Relaxed structures from a DFT study of cyclo[CH2CH2CH2CH2CH2CH2CH2CH] adsorbed on Ir(211)

They can include metastable forms and reference structures, such as a clean host or a free molecule. Learned potentials proposed many of the starting structures, and made any amorphous part.

A slab (C8H15Ir72), relaxed in rev-vdW-DF2 with the first 36 atoms held:
95
Lattice="10.5678 0 0 -2.1136 10.3543 0 0 0 27.5" pbc="T T F"
Ir 9.511 0.863 6
Ir 7.397 2.589 6
Ir 5.284 4.314 6
Ir 3.17 6.04 6
Ir 1.057 7.766 6
Ir -1.057 9.492 6
Ir 3.523 0 6.788
Ir 1.409 1.726 6.788
Ir -0.705 3.451 6.788
Ir 7.75 5.177 6.788
Ir 5.636 6.903 6.788
Ir 3.523 8.629 6.788
Ir 5.988 0.863 7.575
Ir 3.875 2.589 7.575
Ir 1.761 4.314 7.575
Ir -0.352 6.04 7.575
Ir 8.102 7.766 7.575
Ir 5.988 9.492 7.575
Ir 0 0 8.363
Ir 8.454 1.726 8.363
Ir 6.341 3.451 8.363
Ir 4.227 5.177 8.363
Ir 2.114 6.903 8.363
Ir 0 8.629 8.363
Ir 2.466 0.863 9.151
Ir 0.352 2.589 9.151
Ir 8.806 4.314 9.151
Ir 6.693 6.04 9.151
Ir 4.579 7.766 9.151
Ir 2.466 9.492 9.151
Ir 7.045 0 9.938
Ir 4.932 1.726 9.938
Ir 2.818 3.451 9.938
Ir 0.705 5.177 9.938
Ir -1.409 6.903 9.938
Ir 7.045 8.629 9.938
Ir 9.494 0.843 10.718
Ir 7.383 2.57 10.72
Ir 5.268 4.296 10.72
Ir 3.156 6.018 10.717
Ir 1.044 7.745 10.718
Ir -1.075 9.475 10.717
Ir 1.39 1.704 11.453
Ir 9.844 3.424 11.455
Ir 7.73 5.152 11.452
Ir 5.616 6.877 11.457
Ir 3.505 8.605 11.453
Ir 1.385 10.325 11.454
Ir 5.995 0.87 12.254
Ir 3.881 2.596 12.255
Ir 1.748 4.331 12.277
Ir -0.349 6.052 12.261
Ir 8.114 7.777 12.268
Ir 6.003 9.487 12.269
Ir 0.007 0.008 13.147
Ir 6.34 3.45 13.149
Ir 4.23 5.178 13.15
Ir 2.119 6.911 13.141
Ir -0.006 8.624 13.13
Ir 8.456 1.725 13.154
Ir 2.46 0.848 13.775
Ir 0.342 2.562 13.774
Ir 8.791 4.295 13.774
Ir 6.69 6.025 13.775
Ir 4.554 7.753 13.773
Ir 2.455 9.48 13.775
Ir 4.873 1.652 14.503
Ir 2.768 3.366 14.5
Ir 0.683 5.097 14.51
Ir 9.101 6.808 14.546
Ir 6.969 8.579 14.509
Ir 4.861 10.287 14.499
H 0.105 7.932 16.185
H 0.671 5.583 16.432
C -0.741 7.277 16.469
H 6.927 8.302 16.491
H 7.328 5.857 16.578
H 8.949 4.51 16.947
C -0.107 6.056 17.143
H -1.541 9.18 17.06
H 5.844 6.378 17.35
C 7.413 7.831 17.419
C -1.654 8.128 17.371
C 6.941 6.386 17.469
C -0.959 4.927 17.727
H 0.578 6.426 17.936
H -0.268 4.112 17.995
H 6.951 8.424 18.229
H -1.25 8.076 18.4
H 6.8 4.604 18.625
C 7.299 5.584 18.723
C 8.795 5.337 18.975
H 9.257 6.225 19.437
H 6.857 6.065 19.614
H 8.877 4.542 19.733

A slab (C8H15Ir72), relaxed in rev-vdW-DF2 with the first 36 atoms held:
95
Lattice="10.5678 0 0 -2.1136 10.3543 0 0 0 27.5" pbc="T T F"
Ir 9.511 0.863 6
Ir 7.397 2.589 6
Ir 5.284 4.314 6
Ir 3.17 6.04 6
Ir 1.057 7.766 6
Ir -1.057 9.492 6
Ir 3.523 0 6.788
Ir 1.409 1.726 6.788
Ir -0.705 3.451 6.788
Ir 7.75 5.177 6.788
Ir 5.636 6.903 6.788
Ir 3.523 8.629 6.788
Ir 5.988 0.863 7.575
Ir 3.875 2.589 7.575
Ir 1.761 4.314 7.575
Ir -0.352 6.04 7.575
Ir 8.102 7.766 7.575
Ir 5.988 9.492 7.575
Ir 0 0 8.363
Ir 8.454 1.726 8.363
Ir 6.341 3.451 8.363
Ir 4.227 5.177 8.363
Ir 2.114 6.903 8.363
Ir 0 8.629 8.363
Ir 2.466 0.863 9.151
Ir 0.352 2.589 9.151
Ir 8.806 4.314 9.151
Ir 6.693 6.04 9.151
Ir 4.579 7.766 9.151
Ir 2.466 9.492 9.151
Ir 7.045 0 9.938
Ir 4.932 1.726 9.938
Ir 2.818 3.451 9.938
Ir 0.705 5.177 9.938
Ir -1.409 6.903 9.938
Ir 7.045 8.629 9.938
Ir 9.494 0.849 10.715
Ir 7.377 2.572 10.717
Ir 5.268 4.294 10.72
Ir 3.153 6.022 10.719
Ir 1.04 7.744 10.718
Ir -1.068 9.472 10.715
Ir 1.388 1.7 11.456
Ir 9.843 3.432 11.455
Ir 7.726 5.155 11.459
Ir 5.616 6.879 11.452
Ir 3.499 8.605 11.455
Ir 1.392 10.331 11.454
Ir 6.011 0.853 12.292
Ir 3.888 2.591 12.261
Ir 1.765 4.325 12.254
Ir -0.37 6.063 12.281
Ir 8.111 7.783 12.262
Ir 6.001 9.494 12.261
Ir 8.462 1.739 13.13
Ir 4.225 5.174 13.15
Ir 0.006 8.641 13.146
Ir -2.11 10.352 13.127
Ir 6.342 3.456 13.152
Ir 2.107 6.904 13.157
Ir 2.453 0.857 13.778
Ir 0.344 2.582 13.775
Ir 8.797 4.294 13.778
Ir 6.675 6.036 13.772
Ir 4.542 7.729 13.765
Ir 2.443 9.48 13.775
Ir 4.857 1.66 14.51
Ir 2.758 3.383 14.503
Ir 0.65 5.1 14.504
Ir 9.112 6.838 14.516
Ir 6.942 8.575 14.526
Ir 4.874 10.303 14.528
H 9.686 0.945 16.035
H 5.474 10.123 16.282
H 8.617 7.509 16.372
C 6.493 9.466 16.36
H -1.189 9.565 16.431
C 9.594 0.192 16.835
H 6.426 6.418 16.755
H 5.008 8.17 17.247
C -1.678 10.11 17.258
H 1.018 0.686 17.368
H 8.667 6.008 17.362
C 8.351 7.063 17.397
C 6.062 8.434 17.43
C 6.83 7.094 17.529
H 9.126 0.713 17.695
H -0.3 7.642 18.131
C -1.354 7.802 18.416
H 6.087 8.953 18.406
H 6.563 6.639 18.501
C -1.602 9.308 18.574
H 8.048 9.479 19.16
H -0.784 9.707 19.195
H -1.484 7.31 19.398

A slab (C8H15Ir72), relaxed in rev-vdW-DF2 with the first 36 atoms held:
95
Lattice="10.5678 0 0 -2.1136 10.3543 0 0 0 27.5" pbc="T T F"
Ir 9.511 0.863 6
Ir 7.397 2.589 6
Ir 5.284 4.314 6
Ir 3.17 6.04 6
Ir 1.057 7.766 6
Ir -1.057 9.492 6
Ir 3.523 0 6.788
Ir 1.409 1.726 6.788
Ir -0.705 3.451 6.788
Ir 7.75 5.177 6.788
Ir 5.636 6.903 6.788
Ir 3.523 8.629 6.788
Ir 5.988 0.863 7.575
Ir 3.875 2.589 7.575
Ir 1.761 4.314 7.575
Ir -0.352 6.04 7.575
Ir 8.102 7.766 7.575
Ir 5.988 9.492 7.575
Ir 0 0 8.363
Ir 8.454 1.726 8.363
Ir 6.341 3.451 8.363
Ir 4.227 5.177 8.363
Ir 2.114 6.903 8.363
Ir 0 8.629 8.363
Ir 2.466 0.863 9.151
Ir 0.352 2.589 9.151
Ir 8.806 4.314 9.151
Ir 6.693 6.04 9.151
Ir 4.579 7.766 9.151
Ir 2.466 9.492 9.151
Ir 7.045 0 9.938
Ir 4.932 1.726 9.938
Ir 2.818 3.451 9.938
Ir 0.705 5.177 9.938
Ir -1.409 6.903 9.938
Ir 7.045 8.629 9.938
Ir 9.5 0.84 10.717
Ir 7.383 2.57 10.716
Ir 5.264 4.295 10.712
Ir 3.154 6.02 10.719
Ir 1.043 7.746 10.718
Ir -1.073 9.473 10.717
Ir 1.394 1.699 11.451
Ir 9.845 3.425 11.455
Ir 7.729 5.152 11.452
Ir 5.616 6.883 11.452
Ir 3.505 8.604 11.463
Ir 1.39 10.331 11.452
Ir 6.003 0.857 12.269
Ir 3.903 2.571 12.288
Ir 1.775 4.315 12.261
Ir -0.343 6.046 12.252
Ir 8.1 7.779 12.254
Ir 5.975 9.515 12.291
Ir 8.461 1.733 13.115
Ir 6.35 3.458 13.116
Ir 4.23 5.172 13.142
Ir 10.566 0.003 13.153
Ir 2.114 6.903 13.158
Ir 0 8.626 13.152
Ir 2.437 0.839 13.771
Ir 0.343 2.578 13.777
Ir 8.806 4.311 13.772
Ir 6.685 6.018 13.775
Ir 4.573 7.719 13.769
Ir 2.427 9.468 13.765
Ir 4.854 1.722 14.541
Ir 2.75 3.377 14.5
Ir 0.65 5.104 14.503
Ir 9.1 6.836 14.497
Ir 7.014 8.525 14.5
Ir 4.903 10.303 14.599
H 7.551 3.015 15.823
H 4.687 9.332 16.065
C 6.428 1.226 16.214
H 5.293 1.588 16.336
C 7.314 2.363 16.68
C 4.398 10.237 16.88
H 8.28 1.959 17.024
H 3.403 9.839 17.14
H 5.813 3.773 17.312
H 8.526 0.043 17.671
C 6.651 3.217 17.768
H 5.603 8.872 17.989
C 5.444 9.963 17.963
H 7.384 3.974 18.097
H 5.281 1.806 18.694
C 6.141 2.437 18.984
C 7.152 0.062 19.374
H 8.211 1.953 19.465
H 4.024 10.038 19.594
C 7.201 1.564 19.686
H 5.733 3.166 19.701
H 5.712 9.899 20.078
H 7.077 1.665 20.776

A slab (C8H15Ir72), relaxed in rev-vdW-DF2 with the first 36 atoms held:
95
Lattice="10.5678 0 0 -2.1136 10.3543 0 0 0 27.5" pbc="T T F"
Ir 9.511 0.863 6
Ir 7.397 2.589 6
Ir 5.284 4.314 6
Ir 3.17 6.04 6
Ir 1.057 7.766 6
Ir -1.057 9.492 6
Ir 3.523 0 6.788
Ir 1.409 1.726 6.788
Ir -0.705 3.451 6.788
Ir 7.75 5.177 6.788
Ir 5.636 6.903 6.788
Ir 3.523 8.629 6.788
Ir 5.988 0.863 7.575
Ir 3.875 2.589 7.575
Ir 1.761 4.314 7.575
Ir -0.352 6.04 7.575
Ir 8.102 7.766 7.575
Ir 5.988 9.492 7.575
Ir 0 0 8.363
Ir 8.454 1.726 8.363
Ir 6.341 3.451 8.363
Ir 4.227 5.177 8.363
Ir 2.114 6.903 8.363
Ir 0 8.629 8.363
Ir 2.466 0.863 9.151
Ir 0.352 2.589 9.151
Ir 8.806 4.314 9.151
Ir 6.693 6.04 9.151
Ir 4.579 7.766 9.151
Ir 2.466 9.492 9.151
Ir 7.045 0 9.938
Ir 4.932 1.726 9.938
Ir 2.818 3.451 9.938
Ir 0.705 5.177 9.938
Ir -1.409 6.903 9.938
Ir 7.045 8.629 9.938
Ir 9.491 0.846 10.714
Ir 7.383 2.57 10.72
Ir 5.269 4.296 10.721
Ir 3.156 6.02 10.715
Ir 1.047 7.744 10.716
Ir -1.075 9.476 10.715
Ir 1.387 1.702 11.455
Ir 9.843 3.426 11.455
Ir 7.728 5.151 11.455
Ir 5.614 6.877 11.455
Ir 3.506 8.604 11.455
Ir 1.387 10.327 11.454
Ir 5.994 0.872 12.255
Ir 3.883 2.594 12.254
Ir 1.758 4.324 12.264
Ir -0.346 6.052 12.262
Ir 8.112 7.774 12.26
Ir 6.003 9.487 12.271
Ir 0 0.007 13.133
Ir 6.342 3.453 13.147
Ir 2.122 6.909 13.148
Ir -0.003 8.626 13.106
Ir 8.454 1.726 13.151
Ir 4.224 5.177 13.151
Ir 2.458 0.852 13.777
Ir 0.34 2.567 13.776
Ir 8.8 4.297 13.78
Ir 6.677 6.027 13.776
Ir 4.563 7.751 13.778
Ir 2.454 9.481 13.777
Ir 4.87 1.65 14.504
Ir 2.763 3.372 14.5
Ir 0.679 5.094 14.506
Ir 9.084 6.82 14.523
Ir 6.979 8.587 14.519
Ir 4.861 10.29 14.502
H 0.051 8.283 15.92
H 1.149 0.096 16.347
C -0.775 7.667 16.307
H 7.846 8.766 16.304
H 0.604 6.03 16.631
H 1.286 9.531 16.777
C 8.771 8.576 16.979
C -0.207 6.567 17.199
C -1.289 9.986 17.298
H -0.979 5.811 17.423
H -0.029 0.234 17.654
H 2.351 7.658 17.794
H 8.309 8.081 17.852
C 1.213 9.501 17.878
H 2.024 10.166 18.221
C -0.137 10.107 18.311
C 1.54 8.088 18.409
H 2.118 0.834 18.474
C 0.398 7.074 18.52
H 0.768 6.193 19.072
H -0.415 7.491 19.139
H -0.446 9.699 19.29
H 1.96 8.199 19.424
